Relaxed structures: Y(0001) on LiYF4(112) (scheelite structure)

The metal film is strained to fit the substrate, and the learned potential PET-MAD placed it. DFT then relaxed the substrate's upper half and the film's two nearest planes, with the rest of the film rigid.

The interface (72 F, 18 Li and 70 Y atoms), relaxed in r2SCAN+rVV10:
160
Lattice="-7.2613 6.4623 0 -7.2613 -12.9246 0 0 0 30.316" pbc="T T F"
F -8.459 -5.653 5.5
F -8.459 0.809 5.5
F -1.198 0.809 5.5
F -10.982 -7.757 5.834
F -10.982 -1.295 5.834
F -3.721 -1.295 5.834
F -12.896 -5.433 5.938
F -5.635 -5.433 5.938
F -5.635 1.029 5.938
F -7.106 -8.415 6.214
F -7.106 -1.952 6.214
F -7.106 4.51 6.214
Li -12.624 -7.232 6.499
Li -5.363 -7.232 6.499
Li -5.363 -0.77 6.499
Y -7.234 -10.68 6.705
F -9.295 -9.696 6.669
Y -9.093 -7.395 6.69
Li -10.995 -4.193 6.659
Y -7.234 -4.217 6.705
Li -3.734 -4.193 6.659
F -9.295 -3.234 6.669
F -2.033 -3.234 6.669
Y -9.093 -0.933 6.69
Y -1.832 -0.933 6.69
Y -7.234 2.245 6.705
Li -3.734 2.269 6.659
F -12.498 -3.502 7.533
F -5.236 -3.502 7.533
F -5.236 2.961 7.533
F -10.359 -5.683 7.56
F -10.359 0.779 7.56
F -3.098 0.779 7.56
F -7.612 -12.516 7.891
F -7.612 -6.054 7.891
F -7.612 0.409 7.891
F -12.287 -7.472 8.483
F -5.026 -7.472 8.483
F -5.026 -1.01 8.483
F -7.491 -9.855 8.804
F -9.491 -7.755 8.842
F -7.491 -3.393 8.804
F -9.491 -1.293 8.842
F -2.23 -1.293 8.842
F -7.491 3.07 8.804
F -10.683 -3.844 9.544
F -3.422 -3.844 9.544
F -3.422 2.619 9.544
Li -7.261 -12.582 9.683
Li -9.077 -9.351 9.684
Y -5.446 -9.351 9.684
Y -10.892 -6.119 9.683
Li -7.261 -6.119 9.683
Y -3.631 -6.119 9.683
Li -9.077 -2.888 9.684
Y -5.446 -2.888 9.684
Li -1.815 -2.888 9.684
Li -7.261 0.343 9.683
Y -3.631 0.343 9.683
Y -5.446 3.574 9.684
F -12.909 -5.162 9.807
F -5.658 1.307 9.829
F -5.658 -5.163 9.921
F -8.876 -5.619 10.524
F -6.862 -1.307 10.52
F -8.876 0.784 10.541
F -1.625 0.817 10.513
F -6.909 5.13 10.457
F -6.815 -7.749 10.558
F -11.303 -1.506 10.819
F -11.388 -7.951 10.905
F -4.088 -1.512 10.883
F -8.505 -9.645 11.525
F -8.675 -3.131 11.545
F -8.673 3.291 11.518
F -5.77 -9.794 11.828
F -5.871 -3.326 11.831
F -5.877 3.158 11.85
F -11.133 -5.459 11.917
F -3.816 -5.37 11.89
F -3.843 1.134 11.874
F -7.023 -12.41 12.424
Li -5.507 -5.005 12.427
Li -10.76 -1.879 12.479
F -7.003 0.542 12.549
F -9.229 -7.276 12.591
F -7.027 -5.962 12.591
F -2.068 -0.768 12.621
Y -7.328 4.755 12.606
Y -7.179 -8.217 12.732
Li -10.955 -8.069 12.727
Li -12.743 -4.93 12.718
Li -3.583 -1.85 12.676
Y -7.247 -1.721 12.689
F -9.26 -0.802 12.706
Li -5.439 1.547 12.706
Y -9.111 -5.035 12.767
Y -9.068 1.44 12.771
Y -1.815 1.476 12.752
F -5.049 -7.904 13.498
F -10.208 -9.599 13.567
F -10.39 -3.306 13.604
F -5.193 -1.471 13.583
F -7.408 -10.203 13.819
F -12.741 -7.875 13.806
F -7.634 -3.632 13.817
F -2.88 -3.269 13.753
F -7.615 2.915 13.907
Y -11.306 -2.203 15.441
Y -10.118 -9.248 15.769
Y -5.125 -1.474 15.812
Y -8.979 3.286 15.779
Y -6.843 -10.521 16.003
Y -13.398 -7.459 15.986
Y -7.73 -3.631 16.04
Y -4.45 -5.218 16.534
Y -5.612 1.773 16.539
Y -7.556 -7.046 16.561
Y -10.668 -5.588 16.566
Y -8.571 -0.25 16.571
Y -2.277 0.268 16.588
Y -5.653 -8.165 18.842
Y -9.738 -3.119 18.848
Y -3.569 -2.671 18.831
Y -11.887 -8.681 18.852
Y -8.61 -10.098 18.985
Y -7.592 2.285 19.038
Y -6.457 -4.697 19.137
Y -6.816 -1.21 19.095
Y -12.63 -5.156 19.153
Y -0.691 -0.786 19.222
Y -9.235 -6.684 19.399
Y -10.325 0.287 19.429
Y -4.148 0.762 19.358
Y -6.51 -10.055 22.053
Y -9.861 -8.563 22.053
Y -13.213 -7.072 22.053
Y -7.069 -6.575 22.053
Y -10.42 -5.084 22.053
Y -4.276 -4.587 22.053
Y -7.627 -3.095 22.053
Y -1.483 -2.598 22.053
Y -10.979 -1.604 22.053
Y -4.834 -1.107 22.053
Y -8.186 0.384 22.053
Y -2.042 0.881 22.053
Y -5.393 2.373 22.053
Y -8.558 -10.22 24.895
Y -11.909 -8.729 24.895
Y -5.765 -8.232 24.895
Y -9.117 -6.741 24.895
Y -12.468 -5.25 24.895
Y -6.324 -4.752 24.895
Y -9.675 -3.261 24.895
Y -3.531 -2.764 24.895
Y -6.882 -1.273 24.895
Y -0.738 -0.776 24.895
Y -10.234 0.219 24.895
Y -4.09 0.716 24.895
Y -7.441 2.207 24.895

The substrate's slab alone (72 F, 18 Li and 18 Y atoms), relaxed in r2SCAN+rVV10:
108
Lattice="-7.2613 6.4623 0 -7.2613 -12.9246 0 0 0 30.316" pbc="T T F"
F -8.459 -5.653 5.5
F -8.459 0.809 5.5
F -1.198 0.809 5.5
F -10.982 -7.757 5.834
F -10.982 -1.295 5.834
F -3.721 -1.295 5.834
F -12.896 -5.433 5.938
F -5.635 -5.433 5.938
F -5.635 1.029 5.938
F -7.106 -8.415 6.214
F -7.106 -1.952 6.214
F -7.106 4.51 6.214
Li -12.624 -7.232 6.499
Li -5.363 -7.232 6.499
Li -5.363 -0.77 6.499
Y -7.234 -10.68 6.705
F -9.295 -9.696 6.669
Y -9.093 -7.395 6.69
Li -10.995 -4.193 6.659
Y -7.234 -4.217 6.705
Li -3.734 -4.193 6.659
F -9.295 -3.234 6.669
F -2.033 -3.234 6.669
Y -9.093 -0.933 6.69
Y -1.832 -0.933 6.69
Y -7.234 2.245 6.705
Li -3.734 2.269 6.659
F -12.498 -3.502 7.533
F -5.236 -3.502 7.533
F -5.236 2.961 7.533
F -10.359 -5.683 7.56
F -10.359 0.779 7.56
F -3.098 0.779 7.56
F -7.612 -12.516 7.891
F -7.612 -6.054 7.891
F -7.612 0.409 7.891
F -12.287 -7.472 8.483
F -5.026 -7.472 8.483
F -5.026 -1.01 8.483
F -7.491 -9.855 8.804
F -9.491 -7.755 8.842
F -7.491 -3.393 8.804
F -9.491 -1.293 8.842
F -2.23 -1.293 8.842
F -7.491 3.07 8.804
F -10.683 -3.844 9.544
F -3.422 -3.844 9.544
F -3.422 2.619 9.544
Li -7.261 -12.582 9.683
Li -9.077 -9.351 9.684
Y -5.446 -9.351 9.684
Y -10.892 -6.119 9.683
Li -7.261 -6.119 9.683
Y -3.631 -6.119 9.683
Li -9.077 -2.888 9.684
Y -5.446 -2.888 9.684
Li -1.815 -2.888 9.684
Li -7.261 0.343 9.683
Y -3.631 0.343 9.683
Y -5.446 3.574 9.684
F -12.915 -5.154 9.794
F -5.654 -5.156 9.801
F -5.654 1.307 9.795
F -6.849 -7.714 10.526
F -6.849 -1.254 10.526
F -6.846 5.212 10.528
F -8.852 -5.618 10.566
F -8.851 0.839 10.567
F -1.588 0.843 10.567
F -11.312 -7.997 10.885
F -11.313 -1.533 10.888
F -4.052 -1.535 10.886
F -8.732 -9.422 11.476
F -8.735 -2.957 11.476
F -8.722 3.502 11.472
F -5.989 -9.794 11.803
F -11.116 -5.503 11.831
F -3.848 -5.495 11.833
F -5.989 -3.335 11.803
F -3.85 0.961 11.833
F -5.98 3.132 11.804
F -7.049 -12.243 12.705
Y -9.109 -11.258 12.662
Y -7.255 -8.082 12.675
F -7.06 -5.78 12.697
Li -12.619 -4.821 12.71
Y -9.12 -4.794 12.663
Li -5.38 -4.85 12.681
Y -7.251 -1.621 12.675
F -7.049 0.678 12.695
Li -5.363 1.636 12.71
Y -9.106 1.67 12.665
Y -7.249 4.841 12.676
Li -10.977 -8.238 12.869
Li -10.975 -1.77 12.861
Li -3.711 -1.772 12.872
F -9.247 -7.063 13.148
F -1.979 -0.6 13.146
F -9.245 -0.601 13.153
F -10.715 -3.576 13.431
F -3.415 -3.556 13.44
F -3.443 2.893 13.44
F -12.623 -7.718 13.532
F -5.365 -7.707 13.519
F -5.362 -1.259 13.528
F -7.88 -9.823 13.868
F -7.889 -3.362 13.867
F -7.867 3.085 13.862

The strained film alone (52 Y atoms), relaxed in r2SCAN+rVV10:
52
Lattice="-7.2613 6.4623 0 -7.2613 -12.9246 0 0 0 30.316" pbc="T T F"
Y -9.909 -8.657 16.13
Y -11.029 -1.68 16.101
Y -4.878 -1.213 16.142
Y -8.762 3.735 16.135
Y -6.514 -10.178 16.209
Y -7.633 -3.214 16.156
Y -13.291 -7.178 16.256
Y -7.142 -6.687 16.305
Y -10.49 -5.192 16.346
Y -5.429 2.261 16.336
Y -4.337 -4.7 16.406
Y -2.114 0.739 16.432
Y -8.272 0.248 16.461
Y -9.685 -3.159 19.019
Y -8.59 -10.153 19.07
Y -11.923 -8.673 19.08
Y -5.789 -8.185 19.057
Y -9.164 -6.698 19.124
Y -12.511 -5.183 19.131
Y -6.393 -4.694 19.147
Y -3.534 -2.694 19.051
Y -6.874 -1.255 19.105
Y -0.762 -0.745 19.137
Y -7.489 2.264 19.124
Y -10.302 0.251 19.193
Y -4.149 0.757 19.159
Y -6.51 -10.055 22.053
Y -9.861 -8.563 22.053
Y -13.213 -7.072 22.053
Y -7.069 -6.575 22.053
Y -10.42 -5.084 22.053
Y -4.276 -4.587 22.053
Y -7.627 -3.095 22.053
Y -1.483 -2.598 22.053
Y -10.979 -1.604 22.053
Y -4.834 -1.107 22.053
Y -8.186 0.384 22.053
Y -2.042 0.881 22.053
Y -5.393 2.373 22.053
Y -8.558 -10.22 24.895
Y -11.909 -8.729 24.895
Y -5.765 -8.232 24.895
Y -9.117 -6.741 24.895
Y -12.468 -5.25 24.895
Y -6.324 -4.752 24.895
Y -9.675 -3.261 24.895
Y -3.531 -2.764 24.895
Y -6.882 -1.273 24.895
Y -0.738 -0.776 24.895
Y -10.234 0.219 24.895
Y -4.09 0.716 24.895
Y -7.441 2.207 24.895

The substrate's slab alone (72 F, 18 Li and 18 Y atoms), relaxed in r2SCAN+rVV10:
108
Lattice="-7.2613 6.4623 0 -7.2613 -12.9246 0 0 0 30.316" pbc="T T F"
F -8.459 -5.653 5.5
F -8.459 0.809 5.5
F -1.198 0.809 5.5
F -10.982 -7.757 5.834
F -10.982 -1.295 5.834
F -3.721 -1.295 5.834
F -12.896 -5.433 5.938
F -5.635 -5.433 5.938
F -5.635 1.029 5.938
F -7.106 -8.415 6.214
F -7.106 -1.952 6.214
F -7.106 4.51 6.214
Li -12.624 -7.232 6.499
Li -5.363 -7.232 6.499
Li -5.363 -0.77 6.499
Y -7.234 -10.68 6.705
F -9.295 -9.696 6.669
Y -9.093 -7.395 6.69
Li -10.995 -4.193 6.659
Y -7.234 -4.217 6.705
Li -3.734 -4.193 6.659
F -9.295 -3.234 6.669
F -2.033 -3.234 6.669
Y -9.093 -0.933 6.69
Y -1.832 -0.933 6.69
Y -7.234 2.245 6.705
Li -3.734 2.269 6.659
F -12.498 -3.502 7.533
F -5.236 -3.502 7.533
F -5.236 2.961 7.533
F -10.359 -5.683 7.56
F -10.359 0.779 7.56
F -3.098 0.779 7.56
F -7.612 -12.516 7.891
F -7.612 -6.054 7.891
F -7.612 0.409 7.891
F -12.287 -7.472 8.483
F -5.026 -7.472 8.483
F -5.026 -1.01 8.483
F -7.491 -9.855 8.804
F -9.491 -7.755 8.842
F -7.491 -3.393 8.804
F -9.491 -1.293 8.842
F -2.23 -1.293 8.842
F -7.491 3.07 8.804
F -10.683 -3.844 9.544
F -3.422 -3.844 9.544
F -3.422 2.619 9.544
Li -7.261 -12.582 9.683
Li -9.077 -9.351 9.684
Y -5.446 -9.351 9.684
Y -10.892 -6.119 9.683
Li -7.261 -6.119 9.683
Y -3.631 -6.119 9.683
Li -9.077 -2.888 9.684
Y -5.446 -2.888 9.684
Li -1.815 -2.888 9.684
Li -7.261 0.343 9.683
Y -3.631 0.343 9.683
Y -5.446 3.574 9.684
F -12.916 -5.164 9.822
F -5.655 -5.164 9.822
F -5.655 1.298 9.822
F -6.851 -7.717 10.524
F -6.85 -1.254 10.524
F -6.851 5.208 10.524
F -8.849 -5.618 10.564
F -8.849 0.845 10.564
F -1.588 0.845 10.564
F -11.314 -7.998 10.885
F -11.314 -1.536 10.885
F -4.053 -1.536 10.885
F -8.731 -9.419 11.475
F -8.731 -2.957 11.475
F -8.731 3.505 11.475
F -5.983 -9.789 11.805
F -11.105 -5.508 11.833
F -3.844 -5.508 11.833
F -5.983 -3.327 11.805
F -3.844 0.954 11.833
F -5.983 3.136 11.805
F -7.048 -12.238 12.698
Y -9.108 -11.256 12.662
Y -7.251 -8.078 12.675
F -7.048 -5.776 12.698
Li -12.607 -4.816 12.708
Y -9.108 -4.794 12.662
Li -5.346 -4.816 12.708
Y -7.251 -1.615 12.675
F -7.048 0.686 12.698
Li -5.346 1.647 12.708
Y -9.108 1.669 12.662
Y -7.251 4.847 12.675
Li -10.983 -8.241 12.865
Li -10.983 -1.779 12.865
Li -3.722 -1.779 12.865
F -9.238 -7.059 13.152
F -9.238 -0.597 13.152
F -1.977 -0.597 13.152
F -10.711 -3.58 13.43
F -3.449 -3.58 13.43
F -3.449 2.882 13.43
F -12.625 -7.718 13.534
F -5.363 -7.718 13.534
F -5.363 -1.256 13.534
F -7.884 -9.819 13.866
F -7.884 -3.357 13.866
F -7.884 3.106 13.866

The strained film alone (52 Y atoms), relaxed in r2SCAN+rVV10:
52
Lattice="-7.2613 6.4623 0 -7.2613 -12.9246 0 0 0 30.316" pbc="T T F"
Y -6.965 -10.027 16.009
Y -10.316 -8.536 16.009
Y -13.668 -7.044 16.009
Y -7.524 -6.547 16.009
Y -10.875 -5.056 16.009
Y -4.731 -4.559 16.009
Y -8.082 -3.068 16.009
Y -1.938 -2.57 16.009
Y -11.434 -1.576 16.009
Y -5.289 -1.079 16.009
Y -8.641 0.412 16.009
Y -2.497 0.909 16.009
Y -5.848 2.4 16.009
Y -9.001 -10.045 18.869
Y -6.208 -8.057 18.869
Y -9.559 -6.566 18.869
Y -3.415 -6.068 18.869
Y -12.911 -5.074 18.869
Y -6.766 -4.577 18.869
Y -10.118 -3.086 18.869
Y -3.974 -2.589 18.869
Y -7.325 -1.098 18.869
Y -1.181 -0.6 18.869
Y -4.532 0.891 18.869
Y -7.884 2.382 18.869
Y -5.091 4.371 18.869
Y -6.957 -9.975 21.817
Y -10.308 -8.484 21.817
Y -13.659 -6.993 21.817
Y -7.515 -6.496 21.817
Y -10.867 -5.004 21.817
Y -4.722 -4.507 21.817
Y -8.074 -3.016 21.817
Y -1.93 -2.519 21.817
Y -11.425 -1.525 21.817
Y -5.281 -1.028 21.817
Y -8.632 0.464 21.817
Y -2.488 0.961 21.817
Y -5.839 2.452 21.817
Y -9.005 -10.141 24.659
Y -6.212 -8.153 24.659
Y -9.563 -6.661 24.659
Y -12.915 -5.17 24.659
Y -6.77 -4.673 24.659
Y -10.122 -3.182 24.659
Y -3.978 -2.685 24.659
Y -7.329 -1.193 24.659
Y -1.185 -0.696 24.659
Y -10.68 0.298 24.659
Y -4.536 0.795 24.659
Y -7.888 2.286 24.659
Y -5.095 4.275 24.659
